Relaxed point defects in CaTa4O11 (P6322)

Each is one defect in a periodic cell, named by the atoms that it adds and removes. Nearby atoms may have rearranged, and its site needn't be the most stable one. Unless it was free, the lattice is the bulk crystal's, which may come from another functional.

Mo in place of one Ta atom (Ca14MoO154Ta55, charge +1), relaxed in r2SCAN:
224
Lattice="-6.2216 0 12.2868 -9.3324 -5.388 -12.2868 -3.1108 -16.1641 0" pbc="T T T"
O -10.933 -19.517 -10.37
O -11.863 -15.874 -10.372
O -11.434 -13.115 -10.373
O -10.925 -8.723 -10.367
Ca -12.464 -17.957 -9.222
Ta -12.442 -14.369 -9.215
Ca -9.334 -12.574 -9.209
Ta -9.336 -8.98 -9.213
O -13.971 -19.515 -8.059
O -10.33 -18.481 -8.075
O -13.029 -15.873 -8.059
O -10.85 -14.126 -8.058
O -9.921 -10.474 -8.056
O -7.74 -8.733 -8.062
O -10.344 -7.716 -8.053
O -6.778 -5.109 -8.101
O -12.44 -17.962 -6.574
O -9.336 -12.57 -6.565
O -6.222 -7.184 -6.574
O -12.444 -7.181 -6.545
O -8.561 -6.712 -6.15
Ta -7.09 -5.389 -6.156
O -8.56 -4.063 -6.174
Ta -13.559 -19.619 -6.148
Ta -10.452 -18.092 -6.133
O -8.569 -17.494 -6.148
Ta -13.326 -16.165 -6.147
O -10.868 -16.166 -6.137
O -8.571 -14.837 -6.14
Ta -10.45 -14.228 -6.142
Ta -13.558 -12.71 -6.144
Ta -7.341 -12.706 -6.14
O -11.678 -12.105 -6.143
Ta -10.214 -10.774 -6.141
O -7.762 -10.773 -6.142
O -11.681 -9.447 -6.138
Ta -7.339 -8.841 -6.144
Ta -10.444 -7.319 -6.141
O -10.867 -5.387 -6.132
O -12.445 -14.371 -5.721
O -9.334 -8.976 -5.718
O -6.223 -3.591 -5.738
O -13.45 -19.226 -4.23
O -10.849 -18.214 -4.229
O -13.027 -16.468 -4.229
O -6.811 -16.458 -4.228
O -10.349 -13.82 -4.227
O -13.964 -12.826 -4.229
O -7.754 -12.815 -4.227
O -9.925 -11.059 -4.225
O -13.442 -8.46 -4.208
O -7.232 -8.432 -4.228
O -10.853 -7.429 -4.217
O -4.629 -7.426 -4.231
O -12.999 -5.669 -4.18
O -6.804 -5.678 -4.244
O -4.128 -3.052 -4.232
Ca -15.569 -19.732 -3.068
Ta -12.449 -17.967 -3.075
Ca -12.449 -14.376 -3.074
Ca -6.237 -14.363 -3.071
Ta -9.348 -12.564 -3.071
Ca -9.334 -8.965 -3.075
Ta -12.466 -7.217 -3.085
Ta -6.215 -7.178 -3.079
Ca -6.218 -3.595 -3.082
Ta -3.117 -1.794 -3.071
O -11.439 -19.233 -1.92
O -14.049 -18.226 -1.917
O -11.87 -16.472 -1.912
O -5.651 -16.453 -1.914
O -14.551 -13.838 -1.913
O -8.339 -13.812 -1.911
O -10.941 -12.818 -1.916
O -4.714 -12.814 -1.912
O -14.973 -11.074 -1.917
O -8.778 -11.041 -1.91
O -11.428 -8.416 -1.891
O -5.217 -8.436 -1.913
O -14.041 -7.419 -1.911
O -7.819 -7.416 -1.918
O -5.635 -5.676 -1.917
O -2.11 -3.053 -1.916
O -4.711 -2.038 -1.916
O -11.856 -5.687 -1.796
O -15.552 -19.807 -0.393
O -12.457 -14.382 -0.423
O -6.253 -14.358 -0.422
O -15.548 -8.975 -0.423
O -3.107 -8.984 -0.42
O -9.36 -8.922 -0.377
O -6.202 -3.583 -0.429
Ta -17.563 -19.636 -0.002
Ta -14.456 -18.11 -0.007
O -16.326 -17.512 -0.013
O -10.119 -17.518 0.005
O -14.023 -16.182 0.007
Ta -11.583 -16.176 0.006
O -7.817 -16.159 0.001
Ta -5.365 -16.156 0.001
O -16.321 -14.856 0.002
O -10.118 -14.84 0.001
O -3.927 -14.803 0.007
Ta -14.448 -14.247 0.003
Ta -8.238 -14.219 0.003
Ta -11.343 -12.734 0
Ta -5.118 -12.718 0.004
O -13.218 -12.104 0.002
O -7.001 -12.078 0.005
Ta -14.707 -10.79 0.002
O -10.917 -10.788 -0.007
Ta -8.467 -10.758 -0.004
O -4.697 -10.777 0.002
Ta -2.237 -10.786 0.001
O -13.229 -9.466 0.02
O -7.009 -9.409 -0.008
Ta -11.383 -8.9 0.009
Ta -5.091 -8.854 -0.001
Ta -14.451 -7.291 0.005
Ta -8.147 -7.332 0.007
Ta -1.995 -7.32 -0.001
O -3.87 -6.713 -0.006
O -10.045 -6.567 0.03
O -14.168 -5.384 0.008
Mo -11.436 -5.393 -0.002
O -7.763 -5.377 0.005
Ta -5.322 -5.379 -0.001
O -1.558 -5.383 0.003
O -10.104 -4.053 -0.028
O -3.865 -4.057 0.002
Ta -8.161 -3.43 -0.002
Ta -1.982 -3.438 0.002
Ta -5.097 -1.922 0.002
O -0.81 -1.353 -0.004
O -12.452 -17.983 0.412
O -15.559 -12.585 0.424
O -9.349 -12.564 0.416
O -3.119 -12.577 0.426
O -6.199 -7.183 0.428
O -12.428 -7.147 0.371
O -3.124 -1.791 0.43
O -11.862 -5.092 1.794
O -14.537 -18.531 1.906
O -11.872 -15.882 1.917
O -5.661 -15.87 1.92
O -14.042 -14.127 1.916
O -7.831 -14.116 1.919
O -11.439 -13.12 1.917
O -5.231 -13.105 1.923
O -14.979 -10.485 1.921
O -8.767 -10.468 1.91
O -10.94 -8.705 1.9
O -4.705 -8.732 1.914
O -14.535 -7.722 1.91
O -8.332 -7.694 1.922
O -5.63 -5.09 1.913
O -7.819 -3.35 1.923
O -5.22 -2.332 1.917
Ta -15.579 -19.728 3.086
Ca -12.443 -17.963 3.082
Ta -12.45 -14.372 3.078
Ta -6.237 -14.366 3.076
Ca -9.341 -12.566 3.076
Ta -9.338 -8.969 3.075
Ca -12.454 -7.203 3.061
Ca -6.215 -7.179 3.086
Ta -6.219 -3.591 3.075
Ca -3.112 -1.79 3.075
O -13.032 -15.874 4.23
O -10.854 -14.126 4.231
O -13.456 -13.113 4.23
O -7.241 -13.112 4.235
O -9.922 -10.472 4.226
O -7.745 -8.734 4.221
O -10.352 -7.714 4.22
O -4.119 -7.724 4.228
O -6.795 -5.091 4.232
O -10.853 -3.352 4.221
O -4.618 -3.345 4.229
O -7.219 -2.33 4.234
O -6.813 -15.869 4.251
O -12.442 -17.96 5.72
O -9.337 -12.572 5.723
O -6.222 -7.185 5.72
Ta -13.326 -16.162 6.146
O -10.867 -16.164 6.147
Ta -10.45 -14.231 6.146
Ta -7.341 -12.707 6.149
O -11.681 -12.102 6.143
O -5.455 -12.109 6.144
Ta -10.214 -10.775 6.144
O -7.759 -10.776 6.144
O -5.459 -9.452 6.141
O -11.68 -9.446 6.144
Ta -7.34 -8.842 6.142
Ta -10.448 -7.32 6.14
O -8.566 -6.716 6.137
O -10.869 -5.387 6.138
Ta -7.1 -5.388 6.148
O -4.645 -5.387 6.146
O -8.564 -4.06 6.143
Ta -10.445 -3.452 6.141
Ta -4.23 -3.457 6.134
Ta -7.093 -16.158 6.161
O -8.565 -14.838 6.163
Ta -7.335 -1.928 6.151
O -5.446 -1.328 6.178
O -12.447 -14.367 6.566
O -6.221 -14.366 6.578
O -9.335 -8.978 6.561
O -6.217 -3.591 6.575
O -10.352 -13.826 8.062
O -7.746 -12.818 8.065
O -9.921 -11.068 8.06
O -7.235 -8.443 8.056
O -6.809 -5.685 8.061
O -7.746 -2.047 8.061
Ta -9.345 -12.572 9.217
Ca -9.333 -8.981 9.214
Ta -6.222 -7.191 9.214
Ca -6.238 -3.6 9.225
O -8.329 -13.836 10.376
O -8.755 -11.071 10.373
O -7.816 -7.434 10.373

Mo in place of one Ta atom (Ca14MoO154Ta55, atomic moments summing to 0.9 μB), relaxed in r2SCAN:
224
Lattice="-6.2216 0 12.2868 -9.3324 -5.388 -12.2868 -3.1108 -16.1641 0" pbc="T T T"
O -10.94 -19.538 -10.366
O -11.858 -15.872 -10.37
O -11.434 -13.107 -10.373
O -10.946 -8.743 -10.36
Ca -12.462 -17.963 -9.225
Ta -12.443 -14.367 -9.22
Ca -9.335 -12.568 -9.217
Ta -9.348 -8.974 -9.215
O -13.977 -19.518 -8.059
O -10.329 -18.497 -8.08
O -13.035 -15.871 -8.065
O -10.853 -14.122 -8.062
O -9.925 -10.479 -8.056
O -7.746 -8.73 -8.065
O -10.357 -7.718 -8.053
O -6.781 -5.117 -8.103
O -12.445 -17.964 -6.584
O -9.34 -12.571 -6.563
O -6.224 -7.186 -6.572
O -12.449 -7.18 -6.543
O -8.574 -17.496 -6.155
Ta -13.328 -16.166 -6.152
O -10.873 -16.167 -6.15
O -8.565 -6.715 -6.154
Ta -7.093 -5.392 -6.162
O -8.564 -4.065 -6.179
Ta -13.562 -19.62 -6.149
Ta -10.456 -18.097 -6.149
O -8.576 -14.839 -6.144
Ta -10.455 -14.23 -6.145
Ta -13.563 -12.71 -6.145
Ta -7.345 -12.708 -6.142
O -11.683 -12.103 -6.145
Ta -10.218 -10.775 -6.142
O -7.764 -10.774 -6.143
O -11.685 -9.447 -6.138
Ta -7.344 -8.842 -6.149
Ta -10.45 -7.318 -6.138
O -10.87 -5.386 -6.134
O -12.45 -14.371 -5.73
O -9.338 -8.977 -5.722
O -6.227 -3.595 -5.745
O -13.452 -19.226 -4.232
O -10.856 -18.216 -4.241
O -13.026 -16.463 -4.237
O -6.82 -16.459 -4.233
O -10.358 -13.829 -4.229
O -13.964 -12.827 -4.229
O -7.756 -12.825 -4.23
O -9.928 -11.065 -4.227
O -13.442 -8.441 -4.21
O -7.236 -8.437 -4.232
O -10.854 -7.425 -4.221
O -4.633 -7.432 -4.231
O -13.002 -5.658 -4.181
O -6.809 -5.681 -4.247
O -4.141 -3.054 -4.236
Ta -12.45 -17.965 -3.077
Ca -12.451 -14.373 -3.071
Ca -6.246 -14.369 -3.069
Ta -9.349 -12.572 -3.071
Ca -9.339 -8.984 -3.068
Ta -12.456 -7.194 -3.065
Ta -6.223 -7.184 -3.079
Ca -6.232 -3.6 -3.086
Ta -3.132 -1.802 -3.073
Ca -15.573 -19.746 -3.036
O -11.436 -19.218 -1.925
O -14.057 -18.205 -1.931
O -11.867 -16.462 -1.922
O -5.669 -16.462 -1.918
O -14.549 -13.834 -1.913
O -8.358 -13.837 -1.919
O -10.947 -12.808 -1.917
O -4.731 -12.805 -1.921
O -14.963 -11.066 -1.918
O -8.752 -11.073 -1.92
O -11.438 -8.434 -1.912
O -5.219 -8.441 -1.915
O -14.049 -7.396 -1.921
O -7.823 -7.425 -1.925
O -5.645 -5.68 -1.917
O -2.131 -3.066 -1.926
O -4.73 -2.044 -1.919
O -11.788 -5.694 -1.82
O -15.602 -19.811 -0.396
O -12.451 -14.363 -0.419
O -6.276 -14.361 -0.441
O -15.554 -8.966 -0.441
O -9.332 -8.985 -0.426
O -3.103 -8.98 -0.42
O -6.221 -3.607 -0.425
O -10.12 -3.96 -0.051
Ta -17.583 -19.65 0.001
Ta -14.46 -18.14 -0.014
O -16.322 -17.495 -0.015
O -10.128 -17.524 0.002
O -14.008 -16.181 -0.001
Ta -11.6 -16.165 0
O -7.809 -16.171 0.002
Ta -5.405 -16.163 0.003
O -10.111 -14.862 -0.001
O -16.32 -14.848 0.003
O -3.989 -14.774 0.012
Ta -14.446 -14.252 0.003
Ta -8.251 -14.228 0.002
Ta -11.348 -12.682 -0.002
Ta -5.115 -12.738 0.004
O -13.214 -12.085 0.002
O -7 -12.096 0.004
Ta -14.681 -10.762 0.003
O -10.907 -10.757 0
Ta -8.47 -10.779 -0.001
O -4.688 -10.783 0.002
Ta -2.236 -10.787 -0.001
O -13.213 -9.439 0.018
O -7.002 -9.424 0.002
Ta -5.095 -8.861 -0.003
Ta -11.346 -8.805 0.013
Ta -8.174 -7.356 0
Ta -14.467 -7.285 0.001
Ta -1.983 -7.309 -0.001
O -10.117 -6.822 0.048
O -3.863 -6.709 -0.009
O -14.298 -5.385 0
Mo -11.382 -5.393 -0.001
O -7.857 -5.391 0.004
Ta -5.319 -5.389 -0.002
O -1.56 -5.375 0.001
O -3.877 -4.054 -0.001
Ta -8.185 -3.427 0.002
Ta -1.985 -3.423 0.001
Ta -5.12 -1.941 -0.001
O -0.873 -1.388 -0.004
O -12.452 -17.961 0.427
O -15.548 -12.571 0.418
O -9.352 -12.572 0.42
O -3.121 -12.579 0.437
O -6.205 -7.18 0.417
O -12.489 -7.128 0.397
O -3.154 -1.805 0.447
O -11.79 -5.082 1.818
O -14.55 -18.506 1.912
O -11.864 -15.87 1.921
O -5.675 -15.873 1.927
O -14.044 -14.123 1.916
O -7.842 -14.126 1.92
O -11.444 -13.105 1.914
O -5.247 -13.101 1.93
O -14.978 -10.476 1.919
O -8.755 -10.483 1.918
O -10.942 -8.734 1.928
O -4.705 -8.727 1.912
O -14.579 -7.707 1.915
O -8.318 -7.729 1.923
O -5.645 -5.094 1.91
O -7.834 -3.356 1.928
O -5.24 -2.336 1.921
Ca -12.457 -7.195 3.033
Ta -15.567 -19.747 3.063
Ca -12.452 -17.954 3.071
Ta -12.447 -14.363 3.07
Ta -6.247 -14.365 3.077
Ca -9.344 -12.568 3.076
Ta -9.335 -8.982 3.075
Ca -6.223 -7.184 3.08
Ta -6.231 -3.595 3.076
Ca -3.126 -1.796 3.076
O -13.034 -15.868 4.227
O -10.854 -14.121 4.23
O -13.46 -13.108 4.228
O -7.25 -13.113 4.239
O -9.917 -10.482 4.233
O -7.744 -8.738 4.233
O -10.344 -7.716 4.224
O -4.123 -7.722 4.226
O -6.804 -5.097 4.235
O -10.852 -3.356 4.218
O -4.631 -3.345 4.235
O -7.228 -2.33 4.235
O -6.823 -15.871 4.253
O -12.448 -17.96 5.719
O -9.34 -12.573 5.732
O -6.226 -7.185 5.726
Ta -13.331 -16.164 6.14
O -10.871 -16.165 6.144
Ta -10.456 -14.231 6.147
O -11.685 -12.103 6.146
O -5.458 -12.108 6.143
Ta -10.219 -10.776 6.149
O -5.461 -9.453 6.141
O -11.683 -9.448 6.14
Ta -7.341 -8.844 6.149
Ta -10.451 -7.323 6.137
O -8.569 -6.715 6.147
O -10.872 -5.389 6.137
O -8.568 -4.06 6.144
Ta -10.45 -3.455 6.134
Ta -4.234 -3.454 6.145
Ta -7.099 -16.158 6.163
O -8.571 -14.839 6.166
Ta -7.346 -12.709 6.156
O -7.76 -10.778 6.156
Ta -7.103 -5.389 6.152
O -4.651 -5.386 6.152
Ta -7.341 -1.93 6.151
O -5.454 -1.327 6.179
O -12.452 -14.369 6.561
O -6.225 -14.365 6.572
O -9.338 -8.98 6.565
O -6.223 -3.59 6.578
O -10.362 -13.827 8.061
O -7.752 -12.826 8.07
O -9.928 -11.065 8.063
O -7.234 -8.439 8.062
O -6.809 -5.679 8.065
O -7.755 -2.045 8.06
Ta -9.355 -12.574 9.221
Ca -9.334 -8.977 9.218
Ta -6.218 -7.184 9.221
Ca -6.235 -3.59 9.227
O -8.363 -13.842 10.375
O -8.758 -11.072 10.372
O -7.816 -7.426 10.37

N in place of one O atom (Ca6NO65Ta24, charge +3), loosely relaxed in r2SCAN:
96
Lattice="9.3324 5.388 0 0 10.7761 0 0 0 12.2868" pbc="T T T"
O 4.498 5.345 0.019
Ta 0.806 5.403 0.035
O 2.26 6.754 0.015
Ta 4.174 7.24 0.004
Ta 1.155 8.737 0.014
Ta 7.403 8.771 0.008
O 7.869 10.747 0.039
O 5.458 12.166 0
Ta 7.319 12.669 0.013
O 3.095 9.049 0.348
O 6.266 3.637 0.366
N 1.184 10.931 0.512
O 0.059 3.576 0.635
O 1.103 0.702 1.631
O 4.086 3.019 1.908
O 6.818 5.728 1.882
O 0.597 5.752 1.939
O 4.583 7.474 1.888
O 1.052 8.491 1.948
O 7.186 8.473 1.926
O 3.751 11.065 1.898
O 7.778 12.913 1.876
Ca 6.301 3.68 3.066
Ta 6.175 7.213 3.082
Ta 0.023 7.264 3.098
Ca 3.116 8.966 3.123
Ca 9.178 9.108 3.147
Ta 3.404 12.488 3.211
O 2.096 2.899 4.025
O 5.609 5.696 4.211
O 7.779 7.423 4.201
O 5.198 8.467 4.248
O 8.671 11.145 4.197
O 4.927 12.723 4.199
O 8.335 13.893 4.233
O 1.593 7.45 4.269
O 2.638 11.004 4.259
O 9.322 8.976 5.596
O 6.222 3.614 5.723
O 3.143 8.955 5.806
O 3.873 3.962 6.038
O 0.797 1.39 6.098
Ta 1.958 3.383 6.065
O 1.473 5.353 6.078
Ta 5.309 5.387 6.135
O 7.805 5.405 6.148
Ta 8.192 7.317 6.106
O 7.05 9.472 6.133
Ta 8.517 10.816 6.099
O 3.784 6.558 6.192
Ta 2.014 7.293 6.177
Ta 5.168 8.939 6.161
O 0.747 9.492 6.167
Ta 2.207 10.748 6.155
O 4.779 10.824 6.175
O 7.05 12.179 6.185
Ta 5.15 12.757 6.235
Ta 8.208 14.237 6.164
O 6.183 7.197 6.535
O 3.124 12.547 6.54
O 0.029 7.215 6.605
O 1.567 3.394 7.967
O 8.301 7.766 8.014
O 5.596 5.076 8.054
O 2.113 7.737 8.113
O 4.735 8.768 8.077
O 2.553 10.502 8.065
O 8.713 10.551 8.064
O 5.237 13.093 8.105
O 7.801 14.17 8.093
Ta 9.276 9.069 9.105
Ca 3.136 12.565 9.094
Ta 6.23 3.633 9.243
Ca 6.208 7.202 9.181
Ta 3.137 9.003 9.209
Ca 9.328 12.642 9.207
O 1.011 2.248 10.202
O 4.601 3.279 10.397
O 0.584 5.053 10.409
O 6.756 5.135 10.387
O 4.097 7.739 10.406
O 7.775 8.772 10.36
O 1.519 8.903 10.411
O 3.718 10.536 10.399
O 7.256 13.165 10.418
O 6.181 7.175 11.911
O 9.304 12.613 11.86
Ta 1.102 2.14 12.021
O 3.014 12.453 12.017
O 8.521 6.911 12.145
O 2.269 3.959 12.229
Ta 4.222 3.413 12.281
Ta 7.144 5.432 12.281
O 5.589 9.509 12.255
Ta 4.164 10.717 12.271
O 8.761 15.107 12.278

N in place of one O atom (Ca6NO65Ta24, atomic moments summing to 0.7 μB), loosely relaxed in r2SCAN:
96
Lattice="9.3324 5.388 0 0 10.7761 0 0 0 12.2868" pbc="T T T"
O 2.375 6.845 0
Ta 4.297 7.393 0
Ta 1.133 8.754 0
O 1.605 10.692 0
Ta 3.905 10.811 0.002
N 0.012 3.598 0.261
O 3.112 8.991 0.492
O 6.22 14.366 0.494
O 1.463 2.079 1.89
O 4.083 3.095 1.93
O 0.582 5.623 1.893
O 6.857 5.692 1.933
O 4.672 7.436 1.927
O 0.986 8.41 1.928
O 7.295 8.464 1.89
O 3.676 11.108 1.928
O 7.722 12.768 1.93
Ta 3.092 1.831 3.064
Ca 6.222 3.592 3.069
Ta 6.257 7.181 3.067
Ca 3.112 8.983 3.065
Ta 9.314 12.545 3.064
Ca 0.001 3.593 3.166
O 2.081 3.069 4.238
O 5.652 5.699 4.221
O 1.591 7.401 4.222
O 7.834 7.442 4.24
O 5.24 8.455 4.224
O 8.748 11.049 4.24
O 2.501 11.089 4.222
O 4.683 12.822 4.217
O 8.329 13.812 4.219
O 6.221 3.593 5.701
O 3.111 8.982 5.705
O 0.001 3.593 5.752
O 3.888 4.055 6.139
Ta 5.351 5.394 6.14
O 7.787 5.386 6.143
O 3.882 6.715 6.129
Ta 1.998 7.325 6.13
Ta 5.109 8.854 6.133
O 0.768 9.439 6.126
Ta 2.229 10.778 6.131
O 4.682 10.784 6.126
O 6.987 12.11 6.143
Ta 5.099 12.718 6.135
Ta 8.218 14.23 6.136
O 0.755 1.316 6.161
Ta 2.002 3.467 6.16
O 1.584 5.389 6.161
Ta 8.217 7.32 6.161
O 6.99 9.456 6.162
Ta 8.451 10.781 6.162
O 3.107 1.798 6.558
O 0.002 7.182 6.562
O 6.224 7.188 6.564
O 2.105 7.726 8.05
O 2.525 10.484 8.049
O 5.208 13.11 8.049
O 1.602 3.349 8.075
O 5.635 5.099 8.051
O 8.322 7.725 8.075
O 4.705 8.746 8.05
O 8.753 10.488 8.076
O 7.82 14.125 8.05
Ca 3.11 1.799 9.216
Ta 0.003 3.593 9.229
Ca 0.001 7.185 9.217
Ca 6.223 7.187 9.219
Ta 3.11 8.983 9.204
Ta 6.223 14.367 9.205
O 0.979 2.3 10.375
O 4.627 3.37 10.359
O 0.628 5.081 10.379
O 6.828 5.082 10.356
O 4.134 7.735 10.361
O 1.517 8.719 10.362
O 7.736 8.776 10.376
O 3.672 10.497 10.366
O 7.208 13.093 10.356
O 3.049 1.846 11.873
O 6.287 7.216 11.856
O 9.326 12.504 11.86
Ta 1.051 1.814 12.278
Ta 4.262 3.453 12.283
O 2.52 4.26 12.271
Ta 1.006 5.401 12.28
O 4.78 5.427 12.282
Ta 7.065 5.359 12.284
O 8.613 6.514 12.274
Ta 7.279 8.937 12.28
O 5.346 9.417 12.28
O 7.54 10.826 12.274
O 5.368 12.186 12.28
Ta 7.326 12.739 12.282
O 8.531 14.719 12.281

N in place of one O atom (Ca6NO65Ta24, charge +2, atomic moments summing to 0.7 μB), loosely relaxed in r2SCAN:
96
Lattice="9.3324 5.388 0 0 10.7761 0 0 0 12.2868" pbc="T T T"
Ta 1.059 2.012 0.018
Ta 4.244 3.432 0.001
O 4.701 5.369 0.019
O 2.343 6.737 0.001
Ta 4.244 7.324 0.002
Ta 1.26 8.59 0.007
N 0.852 10.641 0.017
O 7.751 10.719 0.013
Ta 4.093 10.752 0.004
O 5.429 12.136 0.001
O 6.386 14.387 0.322
O 3.122 9.011 0.385
O 0.026 3.627 0.475
O 1.503 1.98 1.906
O 4.181 3.007 1.884
O 0.605 5.709 1.898
O 6.811 5.691 1.901
O 4.624 7.444 1.895
O 1.004 8.469 1.924
O 7.208 8.452 1.921
O 3.667 11.028 1.883
O 7.757 12.84 1.873
Ca 6.238 3.604 3.104
Ta 6.224 7.194 3.095
Ca 3.111 8.981 3.14
Ca 9.33 8.977 3.114
Ta 3.124 12.547 3.084
Ta 9.329 12.569 3.09
O 2.122 3.047 4.202
O 5.635 5.684 4.235
O 1.593 7.414 4.221
O 7.816 7.413 4.225
O 5.214 8.44 4.233
O 2.54 11.066 4.224
O 8.735 11.069 4.212
O 4.712 12.797 4.218
O 8.319 13.832 4.22
O 0.002 3.586 5.698
O 3.11 8.972 5.717
O 6.224 14.361 5.72
O 0.771 1.326 6.134
Ta 2.001 3.452 6.135
O 3.886 4.045 6.143
O 1.576 5.381 6.131
Ta 2.002 7.308 6.141
Ta 8.222 7.314 6.143
O 0.769 9.445 6.141
O 6.996 9.431 6.145
Ta 2.235 10.772 6.15
O 4.683 10.769 6.148
Ta 8.45 10.772 6.135
O 6.988 12.092 6.137
Ta 5.108 12.704 6.143
Ta 8.224 14.232 6.137
Ta 5.347 5.38 6.154
O 7.792 5.384 6.154
O 3.882 6.71 6.158
Ta 5.11 8.844 6.152
O 0.003 7.178 6.563
O 6.224 7.177 6.592
O 3.113 12.566 6.568
O 1.593 3.355 8.055
O 5.634 5.069 8.086
O 2.105 7.718 8.062
O 8.339 7.717 8.061
O 4.704 8.75 8.074
O 2.522 10.488 8.068
O 8.748 10.484 8.055
O 5.226 13.093 8.068
O 7.815 14.106 8.061
Ca 3.092 1.793 9.188
Ca 6.223 7.187 9.159
Ta 3.103 8.979 9.196
Ta 9.321 8.988 9.191
Ca 9.329 12.571 9.151
Ta 6.242 14.339 9.204
O 1 2.347 10.39
O 4.643 3.278 10.403
O 0.569 5.114 10.395
O 6.888 5.066 10.374
O 4.078 7.719 10.384
O 1.488 8.745 10.368
O 7.735 8.762 10.359
O 3.647 10.475 10.42
O 7.274 13.094 10.401
O 6.17 7.189 11.786
O 9.293 12.583 11.917
O 3.012 12.456 11.956
O 2.383 4.068 12.269
Ta 0.889 5.366 12.284
Ta 7.008 5.484 12.262
O 8.426 6.917 12.283
Ta 7.369 8.787 12.283
O 5.492 9.42 12.277
Ta 7.299 12.589 12.285
O 9.014 15.373 12.272

N in place of one O atom (Ca6NO65Ta24, charge +1), loosely relaxed in r2SCAN:
96
Lattice="9.3324 5.388 0 0 10.7761 0 0 0 12.2868" pbc="T T T"
Ta 1.058 1.905 0.023
Ta 4.234 3.448 0
O 4.691 5.371 0.028
O 2.342 6.736 0.004
Ta 4.222 7.312 0.005
Ta 1.217 8.7 0.004
N 0.863 10.676 0.009
Ta 4.102 10.748 0.001
O 7.771 10.719 0.012
Ta 7.312 12.588 0
O 6.383 14.377 0.329
O 0.046 3.598 0.435
O 3.107 9.03 0.378
O 1.526 2.046 1.929
O 4.192 3.014 1.887
O 0.594 5.684 1.901
O 6.786 5.701 1.903
O 4.614 7.462 1.898
O 1.016 8.426 1.926
O 7.214 8.465 1.93
O 3.683 11.037 1.889
O 7.742 12.822 1.89
Ca 0.01 3.589 3.095
Ca 6.242 3.605 3.092
Ta -0.001 7.173 3.081
Ta 6.224 7.199 3.086
Ca 3.1 8.985 3.118
Ta 3.118 12.557 3.071
O 2.129 3.05 4.222
O 5.638 5.685 4.232
O 1.595 7.41 4.222
O 7.815 7.414 4.227
O 5.209 8.443 4.232
O 2.538 11.07 4.224
O 8.745 11.061 4.22
O 4.712 12.806 4.223
O 8.323 13.828 4.219
O 0.004 3.583 5.71
O 3.111 8.973 5.715
O 6.227 14.361 5.72
O 0.771 1.319 6.137
Ta 2.003 3.452 6.143
O 3.889 4.045 6.147
O 1.58 5.379 6.136
Ta 5.35 5.381 6.149
O 3.884 6.707 6.146
Ta 2.003 7.308 6.136
Ta 8.223 7.315 6.145
O 0.771 9.441 6.138
O 6.994 9.433 6.144
Ta 2.238 10.771 6.147
O 4.683 10.769 6.148
Ta 8.453 10.768 6.144
O 6.988 12.093 6.141
Ta 5.107 12.705 6.141
Ta 8.224 14.228 6.138
O 7.796 5.381 6.151
Ta 5.109 8.842 6.15
O 0.004 7.177 6.56
O 6.226 7.176 6.584
O 3.114 12.563 6.57
O 2.113 7.712 8.049
O 1.596 3.351 8.06
O 5.633 5.069 8.072
O 8.339 7.715 8.061
O 4.704 8.737 8.067
O 2.519 10.479 8.068
O 8.754 10.482 8.053
O 5.219 13.097 8.067
O 7.816 14.111 8.062
Ca 3.079 1.785 9.207
Ca 0.003 7.179 9.166
Ca 6.22 7.184 9.175
Ta 3.101 8.97 9.205
Ta 9.329 8.979 9.213
Ta 6.235 14.342 9.209
O 7.719 8.765 10.349
O 0.996 2.365 10.389
O 4.634 3.276 10.401
O 0.563 5.131 10.388
O 6.828 5.083 10.361
O 4.102 7.72 10.384
O 1.513 8.678 10.352
O 3.661 10.474 10.408
O 7.267 13.095 10.394
O 6.171 7.185 11.819
O 9.295 12.613 11.931
O 3.02 12.454 11.952
O 2.409 4.106 12.259
Ta 0.898 5.371 12.282
Ta 7.039 5.461 12.263
O 8.409 6.917 12.285
Ta 7.384 8.776 12.283
O 5.504 9.434 12.283
O 5.442 12.128 12.281
O 8.926 15.361 12.27
